Relaxed surfaces of ZrCr4N5 (P63/mmc)

Miller indices refer to the conventional cell with roughly a = 3.0 Å, c = 23.9 Å. A slab's termination, or an adsorbate's site, needn't be the most stable one. Unless it was free, the lattice is the bulk crystal's, which may come from another functional.

A (0001) slab (8 Cr, 10 N and 2 Zr atoms, net moment 2 μB), relaxed in r2SCAN with the first 12 atoms held:
20
Lattice="3.0278 0 0 -1.5139 2.6222 0 0 0 37.8697" pbc="T T F"
N 1.514 0.874 12.07
Zr 0 1.748 13.503
N 1.514 0.874 14.937
Cr 0 0 16.073
N 0 1.748 17.218
Cr 1.514 0.874 18.363
N 0 0 19.507
Cr 0 1.748 20.651
N 1.514 0.874 21.795
Cr 0 0 22.941
N 0 1.748 24.076
Zr 1.514 0.874 25.51
N 1.514 0.874 7.551
Cr 0 1.748 8.124
N 0 1.748 9.901
Cr 0 0 10.874
N 0 1.748 26.981
Cr 0 0 28.071
N 1.514 0.874 29.309
Cr 0 1.748 30.23

A (10-17) slab (40 Cr, 50 N and 10 Zr atoms, net moment 0.8 μB), relaxed in r2SCAN with the first 49 atoms held:
100
Lattice="3.0278 0 0 1.5139 30.2251 0 0 0 26.8105" pbc="T T F"
N 3.028 3.785 11.325
Cr 1.514 5.219 11.32
N 3.028 6.66 11.321
Cr 1.514 8.1 11.322
N 3.028 9.539 11.322
Cr 1.514 10.979 11.322
N 3.028 12.419 11.323
Cr 1.514 13.86 11.324
N 3.028 15.293 11.319
Zr 1.514 16.963 11.496
N 3.028 21.507 11.668
Cr 1.514 25.826 11.669
N 3.028 30.14 11.667
Cr 3.028 19.535 12.361
N 1.514 23.856 12.364
Cr 3.028 28.176 12.366
N 3.028 17.571 13.061
Cr 1.514 21.885 13.058
N 3.028 26.204 13.059
Zr 3.028 0.523 13.232
N 1.514 2.193 13.408
Cr 3.028 3.626 13.403
N 1.514 5.067 13.404
Cr 3.028 6.507 13.405
N 1.514 7.947 13.405
Cr 3.028 9.386 13.405
N 1.514 10.827 13.406
Cr 3.028 12.267 13.407
N 1.514 13.701 13.403
Zr 3.028 15.37 13.579
N 1.514 28.548 13.75
N 1.514 19.914 13.752
Cr 3.028 24.234 13.753
Cr 1.514 17.943 14.445
N 3.028 22.263 14.447
Cr 1.514 26.584 14.449
N 1.514 15.979 15.144
Cr 3.028 20.293 15.141
N 1.514 24.612 15.142
Zr 3.028 29.156 15.315
N 3.028 0.601 15.491
Cr 1.514 2.034 15.486
N 3.028 3.475 15.488
Cr 1.514 4.915 15.488
N 3.028 6.354 15.489
Cr 1.514 7.794 15.489
N 3.028 9.234 15.489
Cr 1.514 10.675 15.491
N 3.028 12.108 15.486
N 1.514 2.986 7.641
Cr 1.514 28.673 7.876
N 1.514 26.91 8.316
Cr 1.514 1.381 8.359
N 3.028 29.344 8.82
Zr 3.028 3.869 8.872
Cr 1.514 24.966 9.079
N 1.514 5.466 9.213
N 1.514 16.886 9.158
Cr 3.028 6.885 9.34
N 1.514 8.28 9.285
Cr 3.028 9.688 9.337
N 1.514 11.131 9.283
Cr 3.028 12.533 9.339
N 1.514 13.998 9.281
Cr 3.028 15.37 9.311
Zr 3.028 18.39 9.4
N 3.028 1.482 9.563
Cr 3.028 27.269 9.585
N 1.514 23.135 9.678
N 3.028 25.414 10.294
Cr 1.514 29.757 10.322
Cr 1.514 21.265 10.381
N 1.514 19.192 10.82
Cr 3.028 23.411 10.947
N 1.514 27.797 11.004
Zr 1.514 2.172 11.134
Zr 1.514 13.748 15.615
N 3.028 18.317 15.867
N 3.028 26.959 15.957
Cr 1.514 22.463 16.14
N 1.514 20.556 16.437
Cr 3.028 24.892 16.37
Cr 3.028 16.423 16.606
N 3.028 23.02 16.991
Cr 1.514 18.69 17.064
N 3.028 14.389 17.173
Zr 1.514 27.736 17.412
Cr 3.028 0.531 17.502
N 1.514 1.894 17.532
Cr 3.028 3.37 17.476
N 1.514 4.77 17.527
Cr 3.028 6.224 17.476
N 1.514 7.634 17.526
Cr 3.028 9.049 17.479
N 1.514 10.482 17.607
N 3.028 29.227 17.658
N 1.514 16.729 17.846
Zr 3.028 12.12 18.052
Cr 1.514 14.824 18.291
N 1.514 13.06 19.063

A (10-13) slab (40 Cr, 50 N and 10 Zr atoms, net moment 0.2 μB), relaxed in r2SCAN with the first 49 atoms held:
100
Lattice="3.0278 0 0 1.5139 25.2692 0 0 0 29.5974" pbc="T T F"
Cr 3.028 10.32 11.832
Cr 0 -0.002 12.13
Zr 1.514 2.712 12.099
Cr 3.028 22.819 12.248
N 1.514 8.961 12.307
Cr 1.514 20.373 12.366
Zr 1.514 15.21 12.514
Cr 3.028 17.924 12.484
Cr 3.028 7.602 12.781
N 3.028 13.576 12.899
N 1.514 0.805 13.314
N 1.514 6.242 13.256
Cr 1.514 12.225 13.376
N 1.514 23.634 13.435
N 3.028 21.188 13.553
Cr 3.028 4.882 13.73
N 1.514 18.741 13.671
N 3.028 10.864 13.85
N 3.028 16.301 13.791
N 1.514 3.53 14.207
Cr 1.514 9.504 14.324
Zr 3.028 1.896 14.591
Cr 3.028 24.451 14.622
Cr 1.514 22.002 14.739
N 3.028 8.145 14.799
Cr 3.028 19.557 14.858
Zr 3.028 14.394 15.006
Cr 1.514 17.108 14.976
Cr 1.514 6.786 15.273
N 1.514 12.76 15.391
N 3.028 5.426 15.748
N 1.514 25.258 15.806
Cr 3.028 11.408 15.868
N 3.028 22.818 15.926
N 1.514 20.371 16.045
Cr 1.514 4.065 16.222
N 3.028 17.925 16.163
N 1.514 10.048 16.342
N 1.514 15.485 16.283
N 3.028 2.714 16.699
Cr 3.028 8.688 16.816
Zr 1.514 1.079 17.083
Cr 1.514 23.635 17.114
Cr 3.028 21.186 17.231
N 1.514 7.329 17.291
Cr 1.514 18.74 17.35
Zr 1.514 13.578 17.498
Cr 3.028 16.292 17.467
Cr 3.028 5.97 17.765
Zr 1.514 16.646 7.528
Cr 3.028 19.633 7.742
N 3.028 15.182 7.802
Cr 1.514 13.769 8.471
N 3.028 17.911 8.659
N 1.514 20.374 8.691
N 3.028 12.492 8.89
Cr 1.514 11.106 9.439
N 3.028 9.789 9.848
Cr 3.028 21.228 9.87
Zr 3.028 16.021 9.991
Cr 1.514 18.743 10.021
Cr 1.514 23.67 10.002
Cr 1.514 8.425 10.394
N 1.514 14.363 10.367
N 3.028 7.106 10.798
Cr 3.028 13.039 10.888
N 1.514 22.004 11.042
N 3.028 24.369 10.958
N 3.028 1.696 11.25
N 3.028 19.498 11.182
Cr 1.514 5.763 11.342
N 1.514 11.663 11.337
N 1.514 17.091 11.284
N 3.028 4.456 11.771
N 3.028 11.842 17.83
N 1.514 4.628 18.263
Cr 1.514 10.53 18.256
N 3.028 14.617 18.324
N 3.028 24.475 18.31
N 1.514 22.035 18.448
N 1.514 17.151 18.486
N 3.028 19.589 18.539
Cr 3.028 3.258 18.711
N 3.028 9.187 18.799
N 1.514 1.93 19.23
Cr 1.514 7.87 19.203
Zr 3.028 0.279 19.61
Cr 3.028 22.843 19.595
N 3.028 6.505 19.749
Cr 1.514 20.349 19.744
Cr 3.028 18.069 19.753
Cr 1.514 5.192 20.158
N 3.028 3.804 20.705
N 1.514 18.503 20.664
N 3.028 21.234 20.877
N 1.514 23.665 20.948
Cr 1.514 2.534 21.128
N 3.028 1.123 21.798
Cr 1.514 21.936 21.872
Zr 3.028 24.932 22.077

A (10-11) slab (32 Cr, 40 N and 8 Zr atoms, net moment 2.2 μB), relaxed in r2SCAN with the first 31 atoms held:
80
Lattice="3.0278 0 0 1.5139 24.1562 0 0 0 25.2406" pbc="T T F"
Cr 3.028 12.883 10.665
N 1.514 21.502 10.727
Cr 1.514 8.237 11.037
N 3.028 16.289 11.037
Cr 3.028 0.757 11.1
N 3.028 19.139 11.348
N 1.514 11.651 11.41
N 3.028 4.163 11.472
Cr 3.028 22.545 11.72
N 3.028 7.014 11.783
Cr 1.514 15.065 11.783
N 1.514 1.8 12.093
Cr 3.028 10.419 12.155
Cr 1.514 20.173 12.341
Zr 1.514 5.494 12.496
N 3.028 13.831 12.527
N 1.514 23.587 12.713
N 1.514 9.187 12.899
Zr 3.028 17.524 12.931
Cr 3.028 2.844 13.086
Cr 1.514 12.598 13.272
N 3.028 21.217 13.334
Cr 3.028 7.953 13.644
N 1.514 16.004 13.644
Cr 1.514 0.473 13.706
N 3.028 11.367 14.017
N 1.514 18.855 13.955
N 1.514 3.879 14.078
Cr 1.514 22.26 14.327
N 1.514 6.729 14.39
Cr 3.028 14.78 14.389
N 3.028 0.229 7.777
Zr 3.028 18.078 7.795
N 1.514 9.444 7.891
Cr 3.028 3.306 8.121
Cr 1.514 13.069 8.272
N 1.514 16.568 8.335
N 3.028 21.897 8.384
Cr 1.514 0.807 8.549
Cr 3.028 8.693 8.54
N 1.514 19.349 8.674
N 1.514 4.398 8.789
N 3.028 11.97 8.843
Cr 1.514 22.706 8.987
N 1.514 7.272 9.233
Cr 3.028 15.466 9.167
Cr 1.514 10.722 9.521
N 3.028 2.098 9.573
Zr 3.028 5.813 9.703
Cr 3.028 20.421 9.672
N 1.514 14.137 9.888
N 3.028 23.912 10.175
N 3.028 9.496 10.303
Zr 1.514 17.828 10.323
Cr 1.514 3.127 10.542
N 3.028 1.53 14.729
Cr 1.514 10.113 14.711
Cr 3.028 19.879 14.892
Zr 3.028 5.192 15.105
N 1.514 13.525 15.122
N 3.028 23.282 15.256
N 3.028 8.871 15.521
Zr 1.514 17.179 15.722
Cr 1.514 2.594 15.768
Cr 3.028 12.287 15.896
N 1.514 20.961 15.936
N 3.028 15.738 16.204
Cr 3.028 0.385 16.316
Cr 1.514 7.556 16.254
N 1.514 11.041 16.556
N 3.028 18.599 16.63
N 3.028 3.657 16.763
Cr 3.028 22.034 16.775
Cr 1.514 14.308 16.892
N 1.514 0.966 17.095
N 3.028 6.446 17.09
Cr 3.028 9.946 17.124
Cr 1.514 19.662 17.354
N 3.028 13.559 17.539
Zr 1.514 4.949 17.636
